Relaxed surfaces of FeCrO3 (R-3)

Miller indices refer to the conventional cell with roughly a = 5.0 Å, c = 13.7 Å. A slab's termination, or an adsorbate's site, needn't be the most stable one. Unless it was free, the lattice is the bulk crystal's, which may come from another functional.

A (0001) slab (6 Cr, 6 Fe and 18 O atoms, net moment 12 μB), relaxed in r2SCAN+U:
30
Lattice="5.0283 0 0 -2.5141 4.3546 0 0 0 27.1967" pbc="T T F"
Fe 0 0 7.648
O 1.795 0.041 7.952
O 4.095 1.534 7.952
O 1.652 2.78 7.952
Cr 0 2.903 8.922
Cr 2.514 1.452 9.101
O 0.804 1.564 10.149
O -1.562 2.877 10.149
O 0.758 4.269 10.149
Fe 0 0 10.998
Fe 0 2.903 11.664
O 1.534 0.022 12.492
O 4.243 1.318 12.492
O 1.766 3.015 12.492
Cr 2.514 1.452 13.422
Cr 0 0 13.774
O 3.3 0.134 14.704
O 0.98 1.43 14.704
O 3.262 2.791 14.704
Fe 0 2.903 15.533
Fe 2.514 1.452 16.198
O -0.758 1.537 17.048
O 1.562 2.93 17.048
O -0.804 4.242 17.048
Cr 0 0 18.096
Cr 0 2.903 18.275
O 0.719 1.411 19.245
O -1.652 3.027 19.245
O 0.933 4.272 19.245
Fe 2.514 1.452 19.549

A (01-12) slab (6 Cr, 6 Fe and 18 O atoms, net moment 12 μB), relaxed in r2SCAN+U:
30
Lattice="5.0283 0 0 0 5.389 0 0 0 23.9035" pbc="T T F"
O 1.686 0.811 7.248
O 0.772 3.478 7.189
Cr 0.094 1.77 7.65
Fe 2.342 4.374 7.601
O 4.036 0.206 8.199
O 3.487 2.841 8.207
Cr 2.529 1.27 8.955
Fe 4.958 4.11 9.031
O 0.784 2.106 9.387
O 1.746 4.854 9.465
O 3.266 1.218 10.802
O 4.23 3.942 10.848
Fe 5.021 1.966 11.17
Cr 2.515 4.811 11.257
O 1.528 3.251 11.932
O 0.986 0.489 11.971
Cr 5.027 4.319 12.646
Fe 2.522 1.774 12.733
O 4.276 2.523 13.102
O 3.312 5.188 13.055
O 0.769 4.276 14.438
O 1.73 1.634 14.517
Cr 5.014 2.47 14.949
Fe 2.584 5.02 14.873
O 4.056 0.899 15.696
O 3.507 3.534 15.705
Cr 2.42 1.97 16.254
Fe 0.172 4.755 16.303
O 1.742 0.262 16.714
O 0.828 2.929 16.655

A (10-17) slab (12 Cr, 12 Fe and 36 O atoms, net moment 24 μB), relaxed in r2SCAN+U:
60
Lattice="5.0283 0 0 -2.5141 11.129 0 0 0 25.7558" pbc="T T F"
O -1.575 8.369 7.345
O 0.853 9.473 7.625
Fe 2.536 0.041 7.999
Cr -0.049 7.929 8.325
O -1.882 11.078 8.28
Cr 2.546 9.333 8.47
O -0.625 6.006 8.567
O 3.397 1.458 8.909
O 1.725 7.639 9.226
O 0.787 2.667 9.433
Fe -0.021 4.33 9.494
Fe 2.749 6.062 9.489
O -0.954 8.841 9.747
Cr -0.057 0.899 9.873
O 3.197 4.148 10.105
O 1.753 10.132 10.241
Cr 2.463 2.304 10.334
O 1.009 5.365 10.733
O 1.667 0.611 10.917
Fe -0.02 10.015 11.02
Fe 2.467 8.408 11.129
O 3.318 6.569 11.288
O 4.035 1.787 11.47
Cr 2.506 4.801 11.896
O 0.74 8.092 11.919
O 1.761 3.025 12.101
Cr 0.016 6.286 12.173
O -1.534 9.384 12.443
O -0.783 4.561 12.786
Fe 2.532 1.23 12.898
Fe -0.018 2.746 12.858
O 0.783 10.543 12.97
O 1.534 5.721 13.313
Cr -0.016 8.818 13.583
O 0.753 0.951 13.654
O -0.74 7.013 13.837
Cr 2.522 10.303 13.86
O 3.507 2.189 14.286
O 1.71 8.535 14.468
Fe 2.562 6.697 14.627
Fe 0.02 5.089 14.736
O 0.847 3.364 14.839
O -1.009 9.74 15.023
Cr 0.051 1.672 15.422
O 3.275 4.973 15.515
O 1.832 10.956 15.651
Cr 2.571 3.076 15.883
O 0.954 6.264 16.009
O 1.727 1.309 16.323
Fe 2.28 9.042 16.266
Fe 0.021 10.775 16.261
O 3.304 7.466 16.53
O 4.146 2.518 16.847
O 0.625 9.099 17.189
Cr 2.482 5.772 17.286
Cr 0.049 7.176 17.431
O 1.882 4.027 17.476
Fe -0.022 3.935 17.757
O -0.853 5.632 18.13
O 1.575 6.735 18.411
